Relaxed structures: Fm-3m Cs2TeCl6(110) on F-43m BN(110)

1 cell of Cs2TeCl6(110) on 8 of BN(110), with [1-10] along [001]; the film is strained by −1.6% and −1.6% in the plane and +1.4% along its normal. The learned potential PET-MAD placed the film on the substrate, for up to three pairs of terminations. DFT then relaxed up to 6 Å on each side of the interface, with the rest of the substrate held and the rest of the film rigid, and the same atoms of each slab alone.

The interface (88 B, 30 Cl, 10 Cs, 88 N and 5 Te atoms), relaxed in r2SCAN+rVV10:
221
Lattice="0 7.2211 0 -10.2122 0 0 0 0 46.08" pbc="T T F"
N -8.936 2.765 6.559
N -6.383 2.765 6.559
N -3.83 2.765 6.559
N -1.277 2.765 6.559
N -8.936 6.375 6.559
N -6.383 6.375 6.559
N -3.83 6.375 6.559
N -1.277 6.375 6.559
B -7.66 3.421 6.778
B -5.107 3.421 6.778
B -2.554 3.421 6.778
B -0.001 3.421 6.778
B -7.66 7.031 6.778
B -5.107 7.031 6.778
B -2.554 7.031 6.778
B -0.001 7.031 6.778
N -7.66 0.923 7.8
N -5.106 0.923 7.8
N -2.553 0.923 7.8
N 0 0.923 7.8
B -8.936 1.801 7.782
B -6.383 1.801 7.782
B -3.83 1.801 7.782
B -1.277 1.801 7.782
N -7.66 4.534 7.8
N -5.106 4.534 7.8
N -2.553 4.534 7.8
N 0 4.534 7.8
B -8.936 5.412 7.782
B -6.383 5.412 7.782
B -3.83 5.412 7.782
B -1.277 5.412 7.782
N -8.936 2.706 9.107
N -6.383 2.706 9.107
N -3.83 2.706 9.107
N -1.277 2.706 9.107
B -7.659 3.607 9.123
B -5.106 3.607 9.123
B -2.553 3.607 9.123
B 0 3.607 9.123
N -8.936 6.317 9.107
N -6.383 6.317 9.107
N -3.83 6.317 9.107
N -1.277 6.317 9.107
B -7.659 7.217 9.123
B -5.106 7.217 9.123
B -2.553 7.217 9.123
B 0 7.217 9.123
N -7.659 0.903 10.375
N -5.106 0.903 10.375
N -2.553 0.903 10.375
N 0 0.903 10.375
B -8.936 1.805 10.375
B -6.383 1.805 10.375
B -3.83 1.805 10.375
B -1.276 1.805 10.375
N -7.659 4.513 10.375
N -5.106 4.513 10.375
N -2.553 4.513 10.375
N 0 4.513 10.375
B -8.936 5.416 10.375
B -6.383 5.416 10.375
B -3.83 5.416 10.375
B -1.276 5.416 10.375
B -7.659 0 11.652
B -5.106 0 11.652
B -2.553 0 11.652
B 0 0 11.652
N -8.936 2.708 11.652
N -6.383 2.708 11.652
N -3.83 2.708 11.652
N -1.276 2.708 11.652
B -7.659 3.611 11.652
B -5.106 3.611 11.652
B -2.553 3.611 11.652
B 0 3.611 11.652
N -8.936 6.319 11.652
N -6.383 6.319 11.652
N -3.83 6.319 11.652
N -1.276 6.319 11.652
N -7.659 0.903 12.928
N -5.106 0.903 12.928
N -2.553 0.903 12.928
N 0 0.903 12.928
B -8.936 1.805 12.928
B -6.383 1.805 12.928
B -3.83 1.805 12.928
B -1.276 1.805 12.928
N -7.659 4.513 12.928
N -5.106 4.513 12.928
N -2.553 4.513 12.928
N 0 4.513 12.928
B -8.936 5.416 12.928
B -6.383 5.416 12.928
B -3.83 5.416 12.928
B -1.276 5.416 12.928
B -7.659 0 14.205
B -5.106 0 14.205
B -2.553 0 14.205
B 0 0 14.205
N -8.936 2.708 14.205
N -6.383 2.708 14.205
N -3.83 2.708 14.205
N -1.276 2.708 14.205
B -7.659 3.611 14.205
B -5.106 3.611 14.205
B -2.553 3.611 14.205
B 0 3.611 14.205
N -8.936 6.319 14.205
N -6.383 6.319 14.205
N -3.83 6.319 14.205
N -1.276 6.319 14.205
N -7.659 0.903 15.481
N -5.106 0.903 15.481
N -2.553 0.903 15.481
N 0 0.903 15.481
B -8.936 1.805 15.481
B -6.383 1.805 15.481
B -3.83 1.805 15.481
B -1.276 1.805 15.481
N -7.659 4.513 15.481
N -5.106 4.513 15.481
N -2.553 4.513 15.481
N 0 4.513 15.481
B -8.936 5.416 15.481
B -6.383 5.416 15.481
B -3.83 5.416 15.481
B -1.276 5.416 15.481
B -10.211 3.6 16.738
B -7.657 3.602 16.738
B -5.108 3.604 16.745
B -2.555 3.6 16.735
B -7.656 7.21 16.739
B -2.556 7.214 16.741
B -0.003 7.211 16.738
N -8.935 2.7 16.757
N -6.384 2.702 16.752
N -3.831 2.703 16.75
N -1.274 2.701 16.758
N -8.939 6.315 16.752
N -6.379 6.316 16.751
N -3.827 6.314 16.751
N -1.279 6.312 16.754
B -5.103 7.218 16.756
N -2.55 4.525 18.049
N -10.21 0.914 18.069
N -7.664 0.911 18.064
N -5.109 0.915 18.075
N -2.55 0.912 18.069
B -8.934 1.789 18.086
B -6.383 1.791 18.085
B -3.832 1.789 18.082
B -1.277 1.786 18.085
N -7.662 4.526 18.052
N -5.105 4.527 18.061
N 0 4.521 18.057
B -8.935 5.4 18.076
B -6.38 5.408 18.081
B -3.831 5.41 18.084
B -1.277 5.399 18.079
B -7.656 3.432 19.076
B -2.556 3.431 19.073
B -0.001 3.431 19.09
B -5.106 3.457 19.135
B -7.656 7.018 19.09
B -2.556 7.017 19.093
B 0 7.023 19.09
B -5.107 7.068 19.194
N -8.936 2.769 19.324
N -6.394 2.764 19.286
N -3.819 2.763 19.283
N -1.277 2.768 19.323
N -8.94 6.361 19.302
N -6.394 6.351 19.286
N -3.819 6.352 19.289
N -1.273 6.359 19.305
Cl -5.107 0.904 21.288
Cl -5.106 4.275 21.484
Cs -7.785 2.602 22.803
Cs -2.428 2.6 22.801
Cl -7.658 6.242 23.032
Cl -2.558 6.244 23.035
Te -5.108 6.244 23.06
Cl -10.21 0.842 24.811
Cl -5.112 0.891 24.783
Cl -0.005 4.434 24.795
Cl -5.107 4.501 24.894
Cl -2.546 2.643 26.626
Cl -7.672 2.661 26.63
Te -0.003 2.65 26.627
Cs -7.645 6.269 26.66
Cs -2.572 6.271 26.66
Cl -10.198 0.853 28.443
Cl -0.022 4.45 28.438
Cl -5.126 0.839 28.547
Cl -5.09 4.464 28.543
Cs -2.538 2.645 30.354
Cs -7.681 2.662 30.354
Cl -2.562 6.247 30.355
Cl -7.656 6.279 30.353
Te -5.109 6.26 30.354
Cl -5.128 0.839 32.16
Cl -5.092 4.463 32.166
Cl -10.196 0.854 32.265
Cl -0.019 4.45 32.27
Cl -7.668 2.636 34.077
Te -0.003 2.65 34.077
Cl -2.55 2.668 34.075
Cs -7.644 6.255 34.077
Cs -2.575 6.272 34.077
Cl -0.011 0.869 35.924
Cl 0 4.431 35.922
Cl -5.107 0.815 35.991
Cl -5.109 4.486 35.985
Cs -7.572 2.654 37.703
Cs -2.643 2.654 37.714
Cl -7.667 6.263 37.823
Cl -2.549 6.26 37.828
Te -5.11 6.26 37.887
Cl -5.116 0.875 39.6
Cl -5.116 4.42 39.6

The strained slab of Fm-3m Cs2TeCl6(110) alone (30 Cl, 10 Cs and 5 Te atoms), relaxed in r2SCAN+rVV10:
45
Lattice="0 7.2211 0 -10.2122 0 0 0 0 32" pbc="T T F"
Cl -5.115 0.86 6.764
Cl -5.114 4.415 6.765
Cl -7.67 6.248 8.541
Te -5.113 6.249 8.469
Cl -2.556 6.249 8.537
Cs -7.583 2.64 8.677
Cs -2.641 2.638 8.672
Cl -5.113 0.818 10.37
Cl -5.111 4.459 10.371
Cl -0.003 0.847 10.457
Cl -0.011 4.428 10.457
Cl -7.672 2.648 12.306
Cl -2.554 2.629 12.304
Te -0.007 2.638 12.295
Cs -7.609 6.25 12.258
Cs -2.615 6.251 12.257
Cl -10.202 0.841 14.096
Cl -0.026 4.438 14.091
Cl -5.13 0.827 14.2
Cl -5.094 4.452 14.196
Cs -7.685 2.65 16.007
Cs -2.542 2.633 16.007
Te -5.113 6.248 16.007
Cl -2.566 6.235 16.008
Cl -7.66 6.267 16.006
Cl -5.132 0.827 17.813
Cl -5.096 4.452 17.818
Cl -10.2 0.842 17.918
Cl -0.023 4.438 17.923
Cl -7.672 2.624 19.73
Te -0.007 2.638 19.729
Cl -2.554 2.656 19.728
Cs -7.648 6.243 19.729
Cs -2.579 6.26 19.73
Cl -5.111 0.803 21.644
Cl -0.015 0.857 21.577
Cl -0.004 4.419 21.575
Cl -5.113 4.474 21.638
Cs -7.575 2.642 23.355
Cs -2.647 2.642 23.367
Te -5.114 6.248 23.54
Cl -2.553 6.248 23.48
Cl -7.671 6.251 23.476
Cl -5.12 0.863 25.253
Cl -5.12 4.407 25.253
